Relaxed crystal structures

Zr2Au (C2/m), relaxed in r2SCAN:
{"group": "C2/m", "cell": {"a": 11.861, "b": 3.274, "c": 6.718, "beta": 104.63}, "sites": [["Au", "4i", 0.0173, 0, 0.2829], ["Zr", "4i", 0.3323, 0, 0.4004], ["Zr", "4i", 0.6508, 0, 0.0641]]}
